Relaxed structures from a DFT study of Ti substituting for Ni at the Σ3 (112)[1-10] symmetric tilt grain boundary in CsCl-type NiAl

They can include metastable forms and reference structures, such as a clean host or a free molecule. Learned potentials proposed many of the starting structures, and made any amorphous part.

A slab (Al88Ni87Ti), relaxed in r2SCAN with the first 24 atoms held:
176
Lattice="8.0999 4.9602 0 -8.0999 4.9602 0 0 0 37.57" pbc="T T F"
Al -3.037 2.486 18.064
Al 1.013 2.486 18.064
Ni -7.087 4.933 18.107
Ni -3.037 4.933 18.107
Ni 1.013 4.933 18.107
Ni 5.063 4.933 18.107
Al -3.037 7.446 18.064
Al 1.013 7.446 18.064
Al -1.012 0.849 19.371
Ni -5.062 3.335 19.375
Ni -1.012 3.335 19.375
Ni 3.038 3.335 19.375
Al -5.062 5.809 19.371
Al -1.012 5.809 19.371
Al 3.038 5.809 19.371
Ni -1.012 8.295 19.375
Ni -7.087 4.955 20.629
Ni -3.037 4.955 20.629
Ni 1.013 4.955 20.629
Ni 5.063 4.955 20.629
Al -3.037 2.508 20.678
Al 1.013 2.507 20.678
Al -3.037 7.468 20.678
Al 1.013 7.468 20.678
Ti -3.034 6.372 6.134
Al -3.038 3.827 6.374
Al 5.061 4.078 6.421
Al 0.993 4.101 6.498
Al 1.032 9.061 6.499
Ni 1.051 1.57 6.641
Ni 0.974 6.53 6.641
Ni 5.062 6.441 6.698
Al -0.992 2.444 7.513
Ni -4.995 4.986 7.521
Ni -1.08 4.987 7.521
Al 3.017 7.404 7.515
Al 3.029 2.502 7.569
Ni 3.025 4.969 7.625
Ni 7.098 4.969 7.625
Al -1.002 7.462 7.571
Al 1.03 0.799 8.827
Ni -3.037 3.293 8.775
Ni 1.01 3.284 8.807
Ni 5.063 3.296 8.785
Al -3.037 5.787 8.788
Al 0.995 5.759 8.828
Ni 1.016 8.245 8.808
Al 5.062 5.76 8.87
Al -5.055 4.144 9.911
Al -1.019 4.144 9.911
Ni -0.999 1.681 9.962
Al 3.032 4.142 9.95
Ni -5.064 6.632 9.972
Ni -1.01 6.632 9.973
Ni 3.024 6.641 9.962
Al -1.007 9.103 9.95
Al -3.037 2.476 11.124
Al 1.015 2.476 11.139
Ni -7.077 4.948 11.139
Ni -3.037 4.946 11.108
Ni 1.003 4.948 11.14
Ni 5.063 4.937 11.149
Al -3.037 7.433 11.129
Al 1.01 7.435 11.14
Al -1.008 0.828 12.295
Ni -5.059 3.303 12.273
Ni -1.015 3.302 12.272
Ni 3.039 3.303 12.294
Al -5.056 5.785 12.295
Al -1.017 5.785 12.296
Al 3.034 5.788 12.295
Ni -1.013 8.264 12.294
Ni 1.018 1.667 13.483
Al -3.037 4.14 13.453
Al 1.01 4.142 13.464
Al 5.063 4.14 13.47
Ni -3.037 6.624 13.479
Ni 1.008 6.627 13.483
Ni 5.063 6.625 13.474
Al 1.016 9.102 13.464
Al -1.012 2.484 14.64
Al 3.039 2.483 14.649
Ni -5.057 4.965 14.628
Ni -1.016 4.965 14.628
Ni 3.036 4.969 14.631
Ni 7.09 4.969 14.63
Al -1.013 7.443 14.649
Al 3.039 7.444 14.64
Al 1.015 0.83 15.807
Ni -3.036 3.329 15.785
Ni 1.012 3.326 15.787
Ni 5.063 3.328 15.792
Al -3.037 5.791 15.806
Al 1.01 5.79 15.807
Al 5.063 5.792 15.805
Ni 1.015 8.287 15.787
Ni -1.012 1.651 17.015
Al -5.061 4.141 16.985
Al -1.012 4.141 16.985
Al 3.037 4.141 16.986
Ni -5.061 6.611 17.02
Ni -1.013 6.611 17.02
Ni 3.038 6.611 17.014
Al -1.011 9.101 16.986
Ni -1.012 1.669 21.723
Ni -5.062 6.629 21.723
Ni -1.012 6.629 21.722
Ni 3.038 6.629 21.723
Al -5.062 4.16 21.757
Al -1.012 4.16 21.757
Al 3.038 4.16 21.757
Al -1.012 9.12 21.757
Al 1.013 0.85 22.933
Al -3.037 5.81 22.933
Al 1.013 5.81 22.933
Al 5.063 5.81 22.933
Ni -3.037 3.347 22.957
Ni 1.013 3.346 22.957
Ni 5.063 3.347 22.957
Ni 1.013 8.307 22.957
Al -1.012 2.503 24.09
Al 3.038 2.503 24.09
Ni -5.061 4.99 24.106
Ni -1.012 4.99 24.106
Ni 3.038 4.99 24.106
Ni 7.088 4.99 24.106
Al -1.012 7.463 24.09
Al 3.038 7.463 24.09
Ni 1.013 1.689 25.272
Al -3.037 4.168 25.287
Al 1.013 4.168 25.287
Al 5.063 4.169 25.287
Ni -3.037 6.649 25.272
Ni 1.013 6.649 25.272
Ni 5.063 6.649 25.272
Al 1.013 9.129 25.287
Al -1.012 0.849 26.434
Ni -5.062 3.314 26.431
Ni -1.012 3.314 26.431
Ni 3.038 3.314 26.431
Al -5.062 5.809 26.434
Al -1.012 5.809 26.434
Al 3.038 5.809 26.434
Ni -1.012 8.274 26.431
Al -3.037 2.521 27.634
Al 1.013 2.522 27.634
Ni -7.087 5.019 27.626
Ni -3.037 5.019 27.626
Ni 1.013 5.019 27.626
Ni 5.063 5.019 27.626
Al -3.037 7.482 27.634
Al 1.013 7.482 27.634
Al -5.063 4.145 28.73
Al -1.013 4.145 28.73
Al 3.037 4.145 28.73
Al -1.013 9.105 28.73
Ni -1.012 1.666 28.764
Ni -5.062 6.626 28.764
Ni -1.012 6.626 28.764
Ni 3.038 6.626 28.764
Ni -3.039 3.359 29.966
Ni 1.011 3.359 29.966
Ni 5.061 3.359 29.966
Ni 1.011 8.319 29.966
Al 1.012 0.858 30.068
Al -3.038 5.818 30.068
Al 1.012 5.818 30.068
Al 5.062 5.818 30.068
Ni -5.063 4.914 30.918
Ni -1.013 4.914 30.918
Ni 3.037 4.914 30.918
Ni 7.087 4.914 30.918
Al -1.013 2.483 31.067
Al 3.037 2.483 31.067
Al -1.013 7.443 31.067
Al 3.037 7.443 31.067

A slab (Al88Ni87Ti, net moment 1.1 μB), relaxed in r2SCAN with the first 24 atoms held:
176
Lattice="8.0999 4.9602 0 -8.0999 4.9602 0 0 0 37.57" pbc="T T F"
Al -3.037 2.486 18.064
Al 1.013 2.486 18.064
Ni -7.087 4.933 18.107
Ni -3.037 4.933 18.107
Ni 1.013 4.933 18.107
Ni 5.063 4.933 18.107
Al -3.037 7.446 18.064
Al 1.013 7.446 18.064
Al -1.012 0.849 19.371
Ni -5.062 3.335 19.375
Ni -1.012 3.335 19.375
Ni 3.038 3.335 19.375
Al -5.062 5.809 19.371
Al -1.012 5.809 19.371
Al 3.038 5.809 19.371
Ni -1.012 8.295 19.375
Ni -7.087 4.955 20.629
Ni -3.037 4.955 20.629
Ni 1.013 4.955 20.629
Ni 5.063 4.955 20.629
Al -3.037 2.508 20.678
Al 1.013 2.507 20.678
Al -3.037 7.468 20.678
Al 1.013 7.468 20.678
Al 1.02 4.07 6.507
Al 5.061 4.266 6.54
Al 1.002 9.03 6.507
Al -3.039 4.138 6.563
Ni 1.044 1.545 6.668
Ni 0.978 6.505 6.668
Ni 5.061 6.623 6.658
Al 3.072 2.442 7.506
Al -0.992 2.462 7.518
Al -1.048 7.402 7.506
Al 3.015 7.423 7.519
Ni -5.093 4.941 7.646
Ni -0.985 4.941 7.645
Ni 3.037 4.956 7.589
Ni 7.084 4.956 7.589
Al -3.038 5.809 8.723
Ni -3.037 3.318 8.822
Ni 1.022 3.274 8.822
Ni 5.062 3.309 8.751
Al 5.062 5.803 8.849
Ni 1.003 8.235 8.823
Al 0.996 0.795 8.855
Al 1.027 5.756 8.855
Al 3.047 4.144 9.935
Ni -5.051 6.639 9.918
Ni -1.023 6.64 9.919
Al -1.023 9.105 9.935
Ni -1.014 1.677 9.967
Al -5.066 4.142 9.951
Al -1.009 4.142 9.95
Ni 3.039 6.637 9.967
Al -3.037 2.485 11.147
Al 1.022 2.462 11.139
Ni -3.037 4.965 11.106
Ni 5.063 4.953 11.143
Al -3.037 7.439 11.11
Al 1.004 7.422 11.139
Ni -7.097 4.931 11.157
Ni 1.022 4.931 11.157
Al -1.015 0.829 12.301
Ni -5.071 3.306 12.292
Ni -1.003 3.305 12.291
Ni 3.045 3.301 12.275
Al -5.059 5.791 12.281
Al -1.015 5.791 12.282
Al 3.041 5.79 12.301
Ni -1.019 8.261 12.276
Ni 1.016 1.66 13.481
Al -3.037 4.149 13.452
Al 1.019 4.136 13.47
Al 5.063 4.143 13.465
Ni -3.037 6.631 13.467
Ni 1.01 6.621 13.481
Ni 5.063 6.633 13.485
Al 1.007 9.097 13.471
Al -1.01 2.485 14.648
Al 3.041 2.484 14.642
Ni -5.062 4.969 14.62
Ni -1.012 4.969 14.621
Ni 3.039 4.969 14.635
Ni 7.087 4.969 14.635
Al -1.015 7.444 14.642
Al 3.036 7.445 14.648
Al 1.014 0.83 15.807
Ni -3.036 3.329 15.783
Ni 1.017 3.326 15.79
Ni 5.063 3.329 15.789
Al -3.037 5.792 15.801
Al 1.011 5.79 15.807
Al 5.063 5.793 15.808
Ni 1.011 8.286 15.791
Ni -1.011 1.651 17.019
Al -5.061 4.142 16.983
Al -1.012 4.142 16.983
Al 3.039 4.141 16.987
Ni -5.061 6.611 17.015
Ni -1.013 6.611 17.015
Ni 3.037 6.611 17.019
Al -1.012 9.101 16.987
Ni -1.012 1.669 21.722
Ni -5.063 6.63 21.723
Ni -1.011 6.629 21.724
Ni 3.039 6.629 21.721
Al -5.062 4.16 21.756
Al -1.012 4.16 21.756
Al 3.038 4.161 21.761
Al -1.012 9.121 21.761
Al 1.01 0.849 22.934
Al -3.037 5.808 22.932
Al 1.017 5.809 22.934
Al 5.063 5.807 22.937
Ni -3.037 3.345 22.951
Ni 1.011 3.347 22.955
Ni 5.063 3.344 22.96
Ni 1.016 8.307 22.955
Al -1.014 2.5 24.092
Al 3.036 2.503 24.093
Ni -5.065 4.989 24.104
Ni -1.009 4.989 24.103
Ni 3.038 4.985 24.117
Ni 7.088 4.986 24.116
Al -1.01 7.463 24.093
Al 3.04 7.46 24.092
Ni 1.01 1.681 25.275
Al -3.037 4.159 25.274
Al 1.013 4.162 25.285
Al 5.063 4.164 25.297
Ni -3.037 6.643 25.265
Ni 1.016 6.642 25.276
Ni 5.063 6.639 25.275
Al 1.013 9.123 25.285
Al -1.012 0.846 26.449
Ni -5.064 3.313 26.436
Ni -1.01 3.313 26.436
Ni 3.031 3.31 26.441
Al -5.059 5.806 26.433
Al -1.015 5.806 26.432
Al 3.038 5.806 26.449
Ni -1.005 8.27 26.442
Al -3.037 2.504 27.612
Al 1.003 2.513 27.633
Ni -7.08 5.006 27.622
Ni -3.037 4.996 27.6
Ni 1.006 5.006 27.621
Ni 5.063 5.018 27.647
Al -3.037 7.479 27.624
Al 1.023 7.472 27.634
Al -5.068 4.143 28.741
Al -1.007 4.143 28.741
Al 3.034 4.148 28.74
Al -1.008 9.108 28.741
Ni -1.011 1.674 28.799
Ni -5.081 6.631 28.756
Ni -0.994 6.631 28.756
Ni 3.037 6.635 28.799
Ni -3.038 3.379 29.934
Ni 5.062 3.388 29.947
Ni 1.016 3.357 29.953
Al -3.037 5.88 29.971
Ni 1.008 8.318 29.953
Al 1.015 0.857 30.077
Al 1.009 5.817 30.076
Al 5.062 5.852 30.115
Ni 3.038 4.899 30.927
Ni 7.086 4.899 30.928
Ni -4.987 4.932 30.965
Ni -1.088 4.932 30.966
Al 3.057 2.457 31.11
Al -1.032 7.418 31.11
Al -0.965 2.476 31.15
Al 2.989 7.436 31.15
Ti -3.039 4.122 32.194
